Relaxed structures: P4/mmm TiAl(110) on Im-3m W(100)

5 cells of TiAl(110) on 8 of W(100), with [1-1-2] along [01-1]; the film is strained by +0.7% and −1.6% in the plane and +0.6% along its normal. The learned potential PET-MAD placed the film on the substrate, for up to three pairs of terminations. DFT then relaxed up to 6 Å on each side of the interface, with the rest of the substrate held and the rest of the film rigid, and the same atoms of each slab alone.

The interface (30 Al, 30 Ti and 64 W atoms), relaxed in r2SCAN+rVV10:
124
Lattice="6.3177 6.3177 0 -6.3177 6.3177 0 0 0 35.84" pbc="T T F"
W -1.573 1.579 6.506
W -4.732 4.738 6.506
W -1.573 4.738 6.506
W 1.586 4.738 6.506
W -4.732 7.897 6.506
W -1.573 7.897 6.506
W 1.586 7.897 6.506
W -1.573 11.055 6.506
W -3.156 3.159 7.901
W 0.002 3.159 7.901
W -6.315 6.318 7.901
W -3.156 6.318 7.901
W 0.002 6.318 7.901
W 3.161 6.318 7.901
W -3.156 9.477 7.901
W 0.002 9.477 7.901
W -1.579 1.579 9.552
W 1.58 1.579 9.552
W -4.738 4.738 9.552
W -1.579 4.738 9.552
W 1.58 4.738 9.552
W 4.739 4.738 9.552
W -1.579 7.897 9.552
W 1.58 7.897 9.552
W 0 0 11.096
W -3.159 3.159 11.096
W 0 3.159 11.096
W 3.159 3.159 11.096
W -3.159 6.318 11.096
W 0 6.318 11.096
W 3.159 6.318 11.096
W 0 9.476 11.096
W -1.58 1.579 12.706
W 1.581 1.581 12.707
W -4.737 4.738 12.706
W -1.577 4.74 12.695
W 1.579 4.739 12.697
W 4.737 4.737 12.707
W -1.579 7.896 12.697
W 1.577 7.894 12.695
W -3.159 3.159 14.238
W 0 0 14.259
W 0.003 3.161 14.258
W 3.159 3.159 14.255
W -3.159 6.319 14.258
W 0.001 6.317 14.251
W 3.16 6.316 14.259
W -0.003 9.473 14.255
W -1.563 1.583 15.863
W 1.579 1.579 15.87
W 1.58 4.743 15.866
W -1.578 4.751 15.856
W -1.578 7.89 15.865
W 1.58 7.883 15.853
W -1.577 11.056 15.869
W 1.563 11.054 15.861
W 3.155 9.478 17.3
W 0.002 0.002 17.421
W -0.001 3.164 17.427
W -3.211 6.305 17.425
W 0.002 6.316 17.388
W 3.215 6.329 17.426
W -3.154 9.474 17.37
W 0.003 9.465 17.416
Al -1.671 1.849 19.014
Ti 1.66 4.637 18.984
Al 4.577 4.603 19.026
Ti -1.803 4.712 19
Ti 1.793 7.924 18.995
Al -4.56 8.035 19.034
Ti -1.639 7.997 18.992
Al 1.644 10.8 19.013
Ti -0.011 0.025 19.924
Al 0.006 6.304 19.996
Al 3.163 9.458 21.23
Ti -3.143 9.467 21.345
Ti -0.549 4.162 21.431
Ti -4.249 5.715 21.424
Ti 4.254 6.871 21.411
Ti 0.581 8.405 21.464
Al 0.752 1.843 21.615
Al 1.868 5.669 21.579
Al -1.853 6.919 21.577
Al -0.694 10.754 21.581
Al -1.257 2.461 23.442
Ti -2.502 4.942 23.445
Al 0.012 6.293 23.408
Ti 2.538 7.635 23.449
Al 1.295 10.127 23.443
Ti 1.265 3.716 23.487
Al 3.765 5.03 23.454
Al -3.726 7.557 23.461
Ti -1.228 8.883 23.482
Ti 0.016 12.608 23.46
Al 0.65 1.87 25.444
Ti -0.613 4.398 25.441
Ti -4.403 5.661 25.441
Al 1.914 5.661 25.444
Al -1.877 6.924 25.444
Ti 4.442 6.925 25.441
Ti 0.651 8.188 25.441
Ti -3.14 9.452 25.441
Al 3.177 9.451 25.444
Al -0.613 10.715 25.444
Ti 1.284 3.764 27.42
Ti -2.506 5.028 27.42
Ti 2.548 7.555 27.42
Ti -1.243 8.819 27.42
Ti 0.021 12.609 27.42
Al -1.244 2.502 27.459
Al 3.81 5.029 27.459
Al 0.02 6.293 27.459
Al -3.771 7.556 27.459
Al 1.283 10.084 27.459
Al 0.648 1.87 29.4
Ti -0.615 4.398 29.403
Ti -4.406 5.662 29.403
Al 1.912 5.661 29.4
Al -1.879 6.924 29.4
Ti 4.439 6.925 29.403
Ti 0.648 8.189 29.403
Ti -3.143 9.452 29.403
Al 3.175 9.451 29.4
Al -0.616 10.715 29.4

The strained slab of P4/mmm TiAl(110) alone (30 Al and 30 Ti atoms), relaxed in r2SCAN+rVV10:
60
Lattice="6.3177 6.3177 0 -6.3177 6.3177 0 0 0 23.04" pbc="T T F"
Al -1.243 2.497 6.557
Ti 1.284 3.761 6.587
Ti -2.507 5.025 6.587
Al 3.811 5.024 6.557
Al 0.02 6.288 6.557
Al -3.77 7.551 6.557
Ti 2.547 7.552 6.587
Ti -1.244 8.815 6.587
Al 1.284 10.079 6.557
Ti 0.02 12.606 6.587
Al 0.653 1.865 8.498
Al 1.916 5.656 8.498
Al -1.874 6.919 8.498
Al 3.18 9.447 8.499
Al -0.611 10.71 8.498
Ti -0.61 4.392 8.559
Ti -4.401 5.656 8.559
Ti 4.444 6.919 8.559
Ti 0.653 8.183 8.559
Ti -3.137 9.447 8.559
Al -1.241 2.497 10.52
Ti 1.286 3.76 10.538
Ti -2.505 5.024 10.538
Al 3.813 5.024 10.52
Al 0.022 6.287 10.52
Al -3.768 7.551 10.52
Ti 2.55 7.551 10.538
Ti -1.241 8.814 10.538
Al 1.286 10.078 10.52
Ti 0.023 12.605 10.538
Al 0.655 1.864 12.505
Ti -0.608 4.392 12.501
Ti -4.399 5.656 12.501
Al 1.918 5.655 12.505
Al -1.872 6.919 12.505
Ti 4.446 6.919 12.501
Ti 0.655 8.183 12.501
Ti -3.135 9.446 12.501
Al 3.182 9.446 12.505
Al -0.609 10.709 12.505
Al -1.239 2.497 14.519
Ti 1.289 3.759 14.48
Ti -2.502 5.022 14.48
Al 3.815 5.024 14.519
Al 0.024 6.287 14.519
Ti 2.552 7.549 14.48
Al -3.767 7.551 14.519
Ti -1.238 8.813 14.48
Al 1.288 10.078 14.519
Ti 0.025 12.603 14.48
Al 0.653 1.864 16.46
Ti -0.611 4.392 16.463
Ti -4.402 5.656 16.463
Al 1.916 5.655 16.46
Al -1.875 6.918 16.46
Ti 4.443 6.919 16.463
Ti 0.653 8.183 16.463
Ti -3.138 9.446 16.463
Al 3.18 9.445 16.46
Al -0.611 10.709 16.46
